Relaxed structures: Ru on AlGaAs2(110)

The contact is strained to fit the semiconductor's face, in one or more orientations, and the learned potential PET-MAD chose the terminations. DFT then relaxed each cell, with the semiconductor's middle held.

A periodic cell with two interfaces (Al21As39Ga21Ru84), relaxed in r2SCAN:
165
Lattice="4.0147 5.6667 0 -8.0294 5.6667 0 0.1643 3.9121 43.446" pbc="T T T"
Al -2.007 2.833 0
Al 2.007 2.833 0
As -4.015 4.245 0
As 0 4.245 0
Al -2.007 8.5 0
As -4.015 9.911 0
Ga -4.015 5.667 2.007
Ga 0 5.667 2.007
As -6.022 7.089 2.007
As -2.007 7.089 2.007
As 2.007 7.089 2.007
Ga -4.015 11.333 2.007
Al -2.007 2.833 4.015
As -4.015 4.245 4.015
As 0 4.245 4.015
Al -6.022 8.5 4.015
Al -2.007 8.5 4.015
As -4.015 9.911 4.015
Ga -4.015 5.667 6.022
Ga 0 5.667 6.022
As -6.022 7.089 6.022
As -2.007 7.089 6.022
As 2.007 7.089 6.022
Ga -4.015 11.333 6.022
Al -2.013 2.911 7.955
As -4.044 4.219 7.992
As 0.012 4.268 8.043
Al -6.018 8.512 8.03
As -3.991 9.879 8.019
Al -2.002 8.398 8.122
As 1.951 7.179 9.926
Ga -4.101 11.416 9.912
Ga -3.844 5.668 9.951
Ga -0.119 5.808 9.973
As -5.967 6.986 9.959
As -2.031 7.27 10.285
Ga -5.349 7.945 12.077
As 0.051 4.564 12.199
Al 2.073 7.969 12.224
As -3.734 4.508 12.259
As -4.555 10.717 12.252
Ru 1.832 3.945 13.777
Al -1.837 7.917 14.015
Ru 2.684 6.414 14.137
Ru -0.74 3.398 14.195
Ru -2.525 5.407 14.204
Ru 0.073 5.947 14.201
Al -6.893 7.074 14.236
Ru -4.355 7.458 14.212
Ru 0.652 8.548 14.168
Ru -1.126 10.539 14.216
Ru -3.544 10.074 14.28
Ru 0.746 2.844 16.348
Ru -3.638 4.379 16.297
Ru -1.065 4.893 16.288
Ru 1.506 5.377 16.267
Ru -2.881 6.936 16.344
Ru -0.365 7.458 16.345
Ru 2.204 7.964 16.277
Ru -4.73 8.978 16.294
Ru -5.458 6.429 16.365
Ru -2.16 9.483 16.408
Ru -3.982 11.572 16.375
Ru -0.712 3.353 18.444
Ru 0.038 5.924 18.448
Ru 2.561 6.454 18.435
Ru -6.907 6.962 18.449
Ru 0.765 8.49 18.433
Ru -6.162 9.542 18.443
Ru -2.517 5.399 18.454
Ru -4.356 7.481 18.478
Ru -1.791 7.97 18.462
Ru -3.625 10.037 18.476
Ru -1.061 10.57 18.475
Ru 0.743 2.823 20.582
Ru -1.07 4.879 20.581
Ru 1.477 5.391 20.623
Ru -5.457 6.419 20.622
Ru -2.905 6.927 20.618
Ru -0.337 7.442 20.607
Ru 2.208 7.968 20.609
Ru -4.728 8.988 20.59
Ru -2.174 9.517 20.6
Ru 0.386 10.014 20.592
Ru -3.996 11.568 20.598
Ru 2.585 6.442 22.743
Ru -1.796 7.986 22.728
Ru -2.893 12.624 22.741
Ru -0.708 3.361 22.752
Ru -2.524 5.404 22.765
Ru 0.024 5.929 22.77
Ru -4.351 7.469 22.755
Ru 0.757 8.502 22.761
Ru -6.179 9.53 22.752
Ru -3.622 10.052 22.762
Ru -1.06 10.555 22.756
Ru -1.084 4.867 24.897
Ru 1.481 5.397 24.9
Ru -5.456 6.407 24.913
Ru -2.881 6.914 24.913
Ru -0.35 7.464 24.907
Ru 2.202 7.973 24.921
Ru -7.297 8.483 24.863
Ru -4.73 9.011 24.872
Ru -2.19 9.493 24.896
Ru 0.393 10.008 24.896
Ru -3.999 11.554 24.879
Ru 0.018 5.926 26.996
Ru 2.574 6.47 27.023
Ru -4.377 7.496 26.959
Ru -6.179 9.523 26.952
Ru -1.06 10.528 26.997
Ru -2.905 12.602 26.97
Ru -0.713 3.331 27.056
Ru -2.52 5.377 27.075
Ru -1.812 7.986 27.062
Ru 0.776 8.484 27.098
Ru -3.636 10.038 27.112
Al -1.453 12.003 29.047
Al 1.472 5.42 29.092
Ru -3.004 6.943 29.139
Ru -0.431 7.409 29.137
Ru -7.238 8.472 29.091
Ru -4.81 8.916 29.142
Ru -1.027 4.826 29.224
Ru -2.193 9.462 29.231
Ru 0.392 9.999 29.193
Ru -3.986 11.552 29.214
Ru 2.134 7.97 29.594
As -0.278 3.42 31.102
As 0.31 8.546 31.15
Al -1.659 6.319 31.151
As -3.526 8.374 31.159
Ga -2.626 11.024 31.188
Ga -5.219 12.001 31.312
Ga 0.224 9.581 33.407
As -5.801 10.942 33.424
Ga 0.093 4.032 33.46
As -1.871 5.468 33.453
Ga -3.824 9.442 33.484
As -1.831 10.918 33.46
Al 2.188 6.731 35.41
As 0.198 8.158 35.412
Al -1.881 12.401 35.411
As -3.858 13.838 35.385
Al -1.827 6.789 35.468
As -3.874 8.092 35.483
Ga 0.164 3.912 37.424
As -1.843 5.334 37.424
Ga -3.85 9.579 37.424
Ga 0.164 9.579 37.424
As -5.858 11.001 37.424
As -1.843 11.001 37.424
Al -1.843 6.745 39.431
Al 2.172 6.745 39.431
As -3.85 8.157 39.431
As 0.164 8.157 39.431
Al -1.843 12.412 39.431
As -3.85 13.823 39.431
Ga 0.164 3.912 41.439
As -1.843 5.334 41.439
Ga -3.85 9.579 41.439
Ga 0.164 9.579 41.439
As -5.858 11.001 41.439
As -1.843 11.001 41.439

A periodic cell with two interfaces (Al21As42Ga24Ru74), relaxed in r2SCAN:
161
Lattice="4.0147 5.6667 0 -8.0294 5.6667 0 -3.7372 -1.3847 43.2663" pbc="T T T"
Al -2.007 2.833 0
Al 2.007 2.833 0
As -4.015 4.245 0
As 0 4.245 0
Al -2.007 8.5 0
As -4.015 9.911 0
As -2.007 1.422 2.007
Ga -8.029 5.667 2.007
Ga -4.015 5.667 2.007
Ga 0 5.667 2.007
As -6.022 7.089 2.007
As -2.007 7.089 2.007
Al -2.007 2.833 4.015
As -4.015 4.245 4.015
As 0 4.245 4.015
Al -6.022 8.5 4.015
Al -2.007 8.5 4.015
As -4.015 9.911 4.015
As -2.007 1.422 6.022
Ga -8.029 5.667 6.022
Ga -4.015 5.667 6.022
Ga 0 5.667 6.022
As -6.022 7.089 6.022
As -2.007 7.089 6.022
Al -2.01 2.824 8.031
As -0.009 4.242 8.031
As -3.999 4.264 8.024
Al -6.037 8.49 8.042
Al -1.99 8.512 8.029
As -4.019 9.894 8.016
As -2.016 1.362 10.008
Ga -8.032 5.619 10.032
Ga -3.996 5.737 9.991
Ga -0.025 5.663 10.035
As -6.048 7.07 10.046
As -1.978 7.134 10.059
Al -2.023 2.83 11.944
As 0.019 4.184 12.013
As -3.953 4.363 11.985
As -4.043 9.826 12.013
Al -6.031 8.38 12.124
Al -1.917 8.586 12.055
Ga -0.864 4.648 14.217
Ga -8.145 5.125 14.236
Ga -3.843 5.486 14.173
As -6.038 7.056 14.223
As -2.04 1.918 14.25
As -1.454 7.696 14.303
Ru -2.032 5.961 15.902
Ru -3.706 1.815 16.008
Ru -1.146 0.786 16.19
Ru -1.567 3.348 16.249
Ru -6.652 5.44 16.226
Ru -4.48 6.978 16.244
Ru -7.018 8.039 16.244
Ru -4.143 4.331 16.305
Ga 0.726 4.904 16.255
Ru -2.36 8.55 16.319
Ru -4.794 9.507 16.274
Ru -0.547 2.181 18.315
Ru -3.133 3.168 18.326
Ru -5.673 4.25 18.343
Ru -8.229 5.255 18.318
Ru -3.46 5.753 18.309
Ru -6.061 6.835 18.341
Ru -1.298 7.31 18.338
Ru -2.775 0.627 18.356
Ru -0.944 4.777 18.358
Ru -3.864 8.346 18.381
Ru -6.396 9.386 18.415
Ru -1.194 0.786 20.476
Ru -3.748 1.81 20.477
Ru -6.294 2.841 20.464
Ru -1.558 3.36 20.465
Ru -4.098 4.387 20.488
Ru 0.631 4.911 20.477
Ru -6.671 5.429 20.483
Ru -1.939 5.935 20.473
Ru -4.476 6.947 20.474
Ru -7.045 7.989 20.5
Ru -4.833 9.546 20.496
Ru -2.754 0.631 22.636
Ru -5.312 1.659 22.614
Ru -0.567 2.175 22.622
Ru -3.108 3.202 22.625
Ru -5.665 4.233 22.625
Ru -0.926 4.742 22.619
Ru -8.224 5.267 22.627
Ru -6.027 6.812 22.649
Ru -3.832 8.354 22.626
Ru -6.405 9.396 22.643
Ru -3.487 5.78 22.661
Ru -1.192 0.787 24.776
Ru -3.765 1.814 24.774
Ru -6.304 2.832 24.77
Ru -1.569 3.359 24.794
Ru -4.093 4.376 24.787
Ru 0.619 4.897 24.775
Ru -6.644 5.418 24.766
Ru -1.913 5.932 24.775
Ru -4.47 6.97 24.788
Ru -7.027 8.004 24.775
Ru -4.848 9.532 24.758
Ru -8.216 5.246 26.821
Ru -2.784 0.621 26.873
Ru -0.525 2.187 26.863
Ru -3.128 3.173 26.928
Ru -5.674 4.221 26.875
Ru -0.964 4.71 26.925
Ru -3.479 5.782 26.896
Ru -6.043 6.804 26.883
Ru -3.873 8.388 26.946
Ru -5.304 1.633 26.959
Ru -6.364 9.369 26.999
Al -9.204 6.528 28.86
Ru -4.117 4.397 28.985
Ru 0.545 4.825 29.024
Al -6.646 5.364 29.032
Ru -1.969 5.892 28.966
Ru -4.425 6.937 29.029
Ru -3.784 1.725 29.113
Ru -6.312 2.832 29.062
Ru -8.858 4.017 29.182
Ru -6.972 7.913 29.154
Ru -1.609 3.375 29.294
Ga -10.062 5.406 30.941
Al -5.443 1.379 31.047
As -3.428 3.288 30.988
As 0.052 3.384 31.039
As -7.781 2.894 31.122
Ga -5.803 6.963 31.141
Ga -3.667 4.387 33.19
As -5.773 5.673 33.207
As -1.682 5.858 33.217
Ga -7.737 4.18 33.265
As -9.736 5.619 33.308
Ga 0.224 4.314 33.355
Al -1.763 1.472 35.245
As -3.725 2.924 35.201
Al -5.747 7.085 35.219
Al -5.716 1.49 35.267
As -7.753 2.822 35.285
As -7.766 8.483 35.268
Ga -7.752 4.282 37.244
Ga -3.737 4.282 37.244
Ga 0.277 4.282 37.244
As -9.759 5.704 37.244
As -5.745 5.704 37.244
As -1.73 5.704 37.244
Al -5.745 1.449 39.252
Al -1.73 1.449 39.252
As -7.752 2.86 39.252
As -3.737 2.86 39.252
Al -5.745 7.115 39.252
As -7.752 8.527 39.252
Ga -7.752 4.282 41.259
Ga -3.737 4.282 41.259
Ga 0.277 4.282 41.259
As -9.759 5.704 41.259
As -5.745 5.704 41.259
As -1.73 5.704 41.259

A periodic cell with two interfaces (Al28As62Ga32Ru120), relaxed in r2SCAN:
242
Lattice="-8.0294 0 0 -4.0147 -11.3334 0 1.4622 4.2104 47.7272" pbc="T T T"
Al -10.037 -8.5 0
Al -6.022 -8.5 0
As -8.029 -7.089 0
As -4.015 -7.089 0
Al -6.022 -2.833 0
Al -2.007 -2.833 0
As -8.029 -1.422 0
As -4.015 -1.422 0
As -10.037 -9.911 2.007
As -6.022 -9.911 2.007
Ga -8.029 -5.667 2.007
Ga -4.015 -5.667 2.007
As -6.022 -4.245 2.007
As -2.007 -4.245 2.007
Ga -8.029 0 2.007
Ga -4.015 0 2.007
Al -10.037 -8.5 4.015
Al -6.022 -8.5 4.015
As -8.029 -7.089 4.015
As -4.015 -7.089 4.015
Al -6.022 -2.833 4.015
Al -2.007 -2.833 4.015
As -8.029 -1.422 4.015
As -4.015 -1.422 4.015
As -10.037 -9.911 6.022
As -6.022 -9.911 6.022
Ga -8.029 -5.667 6.022
Ga -4.015 -5.667 6.022
As -6.022 -4.245 6.022
As -2.007 -4.245 6.022
Ga -8.029 0 6.022
Ga -4.015 0 6.022
Al -10.038 -8.482 8.026
Al -6.022 -8.466 8.014
As -8.028 -7.068 8.036
As -4.017 -7.067 8.036
Al -2.008 -2.869 8.044
As -8.039 -1.452 8.007
As -4.006 -1.452 8.007
Al -6.023 -2.861 8.067
Ga -3.962 0.041 9.935
Ga -0.056 0.041 9.936
As -10.038 -9.992 9.958
As -6.023 -9.848 10.029
Ga -8.021 -5.686 10.076
Ga -4.026 -5.686 10.077
As -6.024 -4.25 10.135
As -2.009 -4.303 10.06
As -8.092 -1.351 11.923
As -3.954 -1.352 11.92
Al -10.038 -8.641 11.96
As -8.072 -7.213 12.001
As -3.975 -7.214 12.002
Al -2.009 -2.818 11.989
Al -6.023 -2.636 12.004
Al -6.025 -8.566 12.145
As -6.023 -9.767 14.343
Ga -8.623 -6.68 14.323
Ga -3.423 -6.683 14.324
Ga -3.633 -0.736 14.268
Ga -0.385 -0.732 14.271
As -10.036 -9.345 14.373
As -6.024 -5.477 14.446
As -2.01 -3.488 14.378
As -6.021 -2.503 14.488
Ru -2.01 -1.679 16.13
Ru -8.712 -8.466 16.328
Ru -3.337 -8.466 16.328
Ru -3.336 0.641 16.314
Ru -0.684 0.64 16.322
Ru -6.023 -8.445 16.388
Ru -10.038 -6.179 16.364
Ru -7.357 -6.197 16.385
Ru -4.689 -6.198 16.387
Ru -8.706 -3.932 16.376
Ru -6.025 -3.932 16.388
Ru -3.338 -3.931 16.377
Ru -7.343 -1.67 16.365
Ru -4.7 -1.672 16.365
Ru -6.023 0.604 16.366
Ru -10.036 -7.719 18.434
Ru -3.322 -0.915 18.42
Ru -0.692 -0.917 18.421
Ru -7.364 1.346 18.428
Ru -4.683 1.346 18.429
Ru -7.366 -7.716 18.479
Ru -4.678 -7.715 18.478
Ru -6.023 -5.461 18.526
Ru -8.697 -5.445 18.473
Ru -3.353 -5.441 18.469
Ru -7.371 -3.183 18.48
Ru -4.675 -3.183 18.485
Ru -2.007 -3.172 18.451
Ru -6.022 -0.921 18.469
Ru -2.01 1.367 18.468
Ru -8.701 -8.476 20.614
Ru -6.019 -8.476 20.62
Ru -3.34 -8.477 20.606
Ru -10.036 -6.214 20.607
Ru -7.367 -6.209 20.623
Ru -4.672 -6.209 20.623
Ru -8.702 -3.935 20.614
Ru -6.021 -3.936 20.618
Ru -3.333 -3.935 20.626
Ru -7.367 -1.667 20.615
Ru -4.671 -1.667 20.61
Ru -2.008 -1.672 20.607
Ru -6.021 0.597 20.6
Ru -3.347 0.591 20.586
Ru -0.664 0.59 20.581
Ru -10.04 -7.72 22.79
Ru -7.365 -7.719 22.773
Ru -4.686 -7.722 22.773
Ru -8.703 -5.451 22.795
Ru -6.024 -5.451 22.796
Ru -3.344 -5.451 22.779
Ru -7.369 -3.186 22.776
Ru -4.685 -3.184 22.784
Ru -2.009 -3.18 22.797
Ru -6.023 -0.922 22.774
Ru -3.347 -0.917 22.776
Ru -0.671 -0.916 22.771
Ru -7.364 1.344 22.771
Ru -4.684 1.344 22.775
Ru -2.01 1.345 22.799
Ru -8.7 -8.476 24.939
Ru -6.023 -8.48 24.929
Ru -3.351 -8.478 24.936
Ru -10.041 -6.208 24.938
Ru -7.359 -6.206 24.93
Ru -4.686 -6.208 24.931
Ru -8.7 -3.939 24.925
Ru -6.023 -3.938 24.929
Ru -3.35 -3.938 24.941
Ru -7.363 -1.673 24.944
Ru -4.686 -1.673 24.932
Ru -6.025 0.594 24.925
Ru -3.346 0.593 24.921
Ru -0.673 0.592 24.918
Ru -2.011 -1.674 24.951
Ru -10.05 -7.719 27.102
Ru -7.353 -7.719 27.083
Ru -4.694 -7.718 27.091
Ru -8.705 -5.452 27.101
Ru -6.024 -5.447 27.106
Ru -3.356 -5.449 27.09
Ru -7.363 -3.184 27.109
Ru -4.69 -3.185 27.127
Ru -2.022 -3.184 27.117
Ru -6.027 -0.922 27.092
Ru -3.354 -0.92 27.108
Ru -0.677 -0.916 27.097
Ru -7.375 1.339 27.1
Ru -4.688 1.341 27.094
Ru -2.014 1.342 27.126
Ru -8.692 -8.476 29.207
Ru -6.012 -8.506 29.244
Ru -3.363 -8.488 29.227
Ru -10.044 -6.199 29.233
Ru -7.359 -6.206 29.235
Ru -8.703 -3.935 29.216
Ru -6.036 0.607 29.247
Ru -4.686 -6.215 29.27
Ru -6.017 -3.943 29.286
Ru -3.356 -3.942 29.305
Ru -7.357 -1.675 29.259
Ru -4.693 -1.68 29.262
Ru -2.014 -1.671 29.26
Ru -3.349 0.613 29.253
Ru -0.691 0.602 29.283
Ru -10 -7.727 31.301
Ru -7.385 -7.739 31.3
Ru -3.366 -5.483 31.346
Ru -6.032 -0.919 31.318
Ru -3.356 -0.922 31.321
Ru -0.676 -0.931 31.347
Ru -4.714 1.344 31.314
Ru -4.677 -7.753 31.351
Ru -8.688 -5.504 31.357
Ru -6.007 -5.481 31.354
Ru -7.359 -3.178 31.359
Ru -2.003 -3.189 31.383
Ru -7.342 1.334 31.406
Ru -4.673 -3.208 31.583
Ru -2.051 1.32 31.777
As -8.66 -4.01 33.223
As -8.692 -7.008 33.281
Ga -3.225 -8.187 33.383
Ga -6.055 -7.974 33.43
As -4.672 -5.015 33.36
Ga -6.289 -2.177 33.431
Ga -3.083 -2.235 33.441
As -0.399 0.365 33.4
As -3.809 0.459 33.363
Al -4.447 1.386 35.605
Al -4.612 -4.279 35.736
Al -8.622 -4.098 35.701
As -6.578 2.635 35.703
As -6.555 -2.807 35.79
As -2.667 -2.812 35.786
Al -0.518 1.218 35.765
As -2.426 2.747 35.77
Ga -10.57 -7.158 37.632
As -8.583 -5.703 37.588
Ga -6.556 -7.1 37.691
As -4.54 -5.739 37.681
As -4.56 0.034 37.679
Ga -6.528 -1.407 37.772
Ga -2.62 -1.423 37.781
As -0.563 -0.115 37.774
Al -8.573 -4.315 39.656
Al -4.55 -4.312 39.691
As -6.554 -2.901 39.71
As -2.555 -2.902 39.721
Al -4.565 1.408 39.707
Al -0.551 1.396 39.703
As -6.571 2.808 39.687
As -2.559 2.811 39.699
Ga -6.567 -7.123 41.705
Ga -2.553 -7.123 41.705
As -8.575 -5.701 41.705
As -4.56 -5.701 41.705
Ga -6.567 -1.456 41.705
Ga -2.553 -1.456 41.705
As -4.56 -0.034 41.705
As -0.545 -0.034 41.705
Al -8.575 -4.29 43.712
Al -4.56 -4.29 43.712
As -6.567 -2.878 43.712
As -2.553 -2.878 43.712
Al -4.56 1.377 43.712
Al -0.545 1.377 43.712
As -6.567 2.788 43.712
As -2.553 2.788 43.712
Ga -6.567 -7.123 45.72
Ga -2.553 -7.123 45.72
As -8.575 -5.701 45.72
As -4.56 -5.701 45.72
Ga -6.567 -1.456 45.72
Ga -2.553 -1.456 45.72
As -4.56 -0.034 45.72
As -0.545 -0.034 45.72

A periodic cell with two interfaces (Al28As52Ga25Ru94), relaxed in r2SCAN:
199
Lattice="4.0147 5.6667 0 -12.0441 5.6667 0 -4.2601 2.5026 40.1827" pbc="T T T"
Al -6.022 2.833 0
Al -2.007 2.833 0
Al 2.007 2.833 0
As -8.029 4.245 0
As -4.015 4.245 0
As 0 4.245 0
Al -6.022 8.5 0
As -8.029 9.911 0
As -2.007 1.422 2.007
Ga -8.029 5.667 2.007
Ga -4.015 5.667 2.007
Ga 0 5.667 2.007
As -10.037 7.089 2.007
As -6.022 7.089 2.007
As -2.007 7.089 2.007
Ga -8.029 11.333 2.007
Al -2.007 2.833 4.015
As -8.029 4.245 4.015
As -4.015 4.245 4.015
As 0 4.245 4.015
Al -10.037 8.5 4.015
Al -6.022 8.5 4.015
Al -2.007 8.5 4.015
As -8.029 9.911 4.015
As -2.007 1.422 6.022
Ga -8.029 5.667 6.022
Ga -4.015 5.667 6.022
Ga 0 5.667 6.022
As -10.037 7.089 6.022
As -6.022 7.089 6.022
As -2.007 7.089 6.022
Ga -8.029 11.333 6.022
As -8.014 4.225 7.976
As -4 4.184 8.029
Al -5.999 8.489 8.046
Al -2.015 8.47 8.033
Al -10.043 8.553 8.007
As -8.019 9.899 7.983
Al -1.96 2.817 8.064
As 0.003 4.279 8.055
Ga -12.083 5.889 9.765
Ga -8.059 5.721 9.887
Ga 0.04 5.802 9.997
As -5.995 7.046 10.047
As -2.059 7.069 10.047
As -10.001 7.166 10.007
Ga -4.014 5.563 10.057
As -2.01 1.617 10.208
As -7.63 9.976 11.717
As -8.101 4.293 11.877
Al -2.187 8.351 12.151
Al -5.712 7.911 12.342
As -4.17 4.278 12.364
As 0.445 5.173 12.425
Al -10.612 6.895 12.39
Ru -9.294 11.832 12.371
Ru -5.959 10.249 13.597
Ru 0.095 7.393 13.73
Al -1.439 2.522 13.832
Ru -7.494 5.49 13.882
Ru -4.962 6.053 13.89
Ru -2.445 6.686 13.911
Ru -11.037 8.882 13.877
Ru -8.544 9.648 13.869
Ru -5.702 3.556 14.627
Ru -3.162 4.246 14.633
Ru -4.198 8.493 14.638
Ru -0.733 5.015 14.701
Ru -11.785 6.347 14.671
Ru -9.26 7.114 14.654
Ru -6.744 7.821 14.67
Ru -10.222 11.3 14.748
Ru -8.726 4.973 16.122
Ru -1.186 7.118 16.122
Ru -7.225 9.934 16.13
Ru -2.7 2.136 16.222
Ru -6.218 5.663 16.155
Ru -3.713 6.398 16.171
Ru -12.259 8.502 16.215
Ru -9.755 9.209 16.19
Ru -5.465 8.207 16.941
Ru -2.953 8.849 16.917
Ru -4.46 3.917 16.958
Ru -1.953 4.613 16.983
Ru 0.529 5.34 17.013
Ru -10.476 6.732 16.972
Ru -7.977 7.479 16.965
Ru -8.984 11.716 16.983
Ru -1.458 2.507 18.54
Ru -7.474 5.333 18.502
Ru -4.964 6.039 18.517
Ru -2.451 6.753 18.521
Ru 0.052 7.465 18.536
Ru -10.995 8.857 18.531
Ru -8.481 9.59 18.525
Ru -5.968 10.282 18.516
Ru -5.717 3.552 19.334
Ru -3.217 4.266 19.349
Ru -9.23 7.096 19.336
Ru -6.722 7.808 19.323
Ru -4.212 8.511 19.322
Ru -0.703 4.977 19.36
Ru -11.74 6.384 19.352
Ru -10.24 11.346 19.354
Ru -2.705 2.135 20.88
Ru -8.724 4.969 20.854
Ru -6.221 5.666 20.865
Ru -3.709 6.397 20.858
Ru -1.198 7.095 20.883
Ru -12.237 8.513 20.882
Ru -9.735 9.234 20.868
Ru -7.221 9.941 20.879
Ru -4.458 3.902 21.695
Ru -1.955 4.62 21.683
Ru -10.473 6.739 21.683
Ru -7.977 7.455 21.676
Ru -5.465 8.162 21.66
Ru -2.954 8.861 21.67
Ru -11.489 10.998 21.713
Ru -8.978 11.727 21.692
Ru -7.46 5.305 23.201
Ru -4.971 6.049 23.235
Ru -2.464 6.712 23.246
Ru -8.497 9.641 23.241
Ru -5.98 10.287 23.193
Ru 0.052 7.456 23.282
Ru -13.486 8.183 23.262
Ru -10.988 8.846 23.255
Ru -3.21 4.269 24.022
Ru -0.707 4.955 24.031
Ru -11.72 6.388 24.047
Ru -6.724 7.798 23.967
Ru -4.227 8.467 24.03
Ru -5.719 3.586 24.074
Ru -9.231 7.135 24.051
Ru -10.237 11.381 24.092
Ru -6.248 5.722 25.526
Ru -1.251 7.125 25.55
Ru -9.737 9.207 25.524
Ru -7.177 9.965 25.491
Ru -2.664 2.128 25.584
Al -8.688 4.979 25.562
Ru -3.695 6.383 25.611
Ru -12.265 8.512 25.648
Ru -7.956 7.63 26.344
Ru -5.508 8.14 26.334
Ru -2.974 8.858 26.31
Ru -11.522 11.064 26.343
Ru -4.495 3.909 26.352
Al -1.961 4.612 26.426
Ru -8.946 11.586 26.384
Ru -10.403 6.717 26.565
As -0.026 7.444 27.681
Al -6.608 5.017 27.932
As -3.944 7.232 27.919
As -12.237 7.558 27.924
Al -10.076 9.913 27.924
Ga -6.368 10.085 27.863
As -8.605 6.512 28.385
As -2.235 4.22 29.9
Ga -4.119 2.688 30.138
As -6.214 4.001 30.151
Ga -4.172 8.172 30.249
As -6.328 9.41 30.193
Ga -8.353 8.012 30.322
Ga -12.409 8.398 30.283
As -10.241 9.543 30.292
Al -10.326 5.293 32.129
Al -2.213 5.298 32.09
As -12.287 6.771 32.124
As -0.242 6.799 32.089
Al -6.23 5.336 32.182
As -4.214 6.72 32.197
Al -10.284 11.076 32.191
As -8.289 6.632 32.274
Ga -4.26 2.503 34.161
As -6.267 3.925 34.161
Ga -12.289 8.169 34.161
Ga -8.275 8.169 34.161
Ga -4.26 8.169 34.161
As -14.297 9.592 34.161
As -10.282 9.592 34.161
As -6.267 9.592 34.161
Al -10.282 5.336 36.168
Al -6.267 5.336 36.168
Al -2.253 5.336 36.168
As -12.289 6.747 36.168
As -8.275 6.747 36.168
As -4.26 6.747 36.168
Al -10.282 11.003 36.168
As -12.289 12.414 36.168
Ga -4.26 2.503 38.175
As -6.267 3.925 38.175
Ga -12.289 8.169 38.175
Ga -8.275 8.169 38.175
Ga -4.26 8.169 38.175
As -14.297 9.592 38.175
As -10.282 9.592 38.175
As -6.267 9.592 38.175
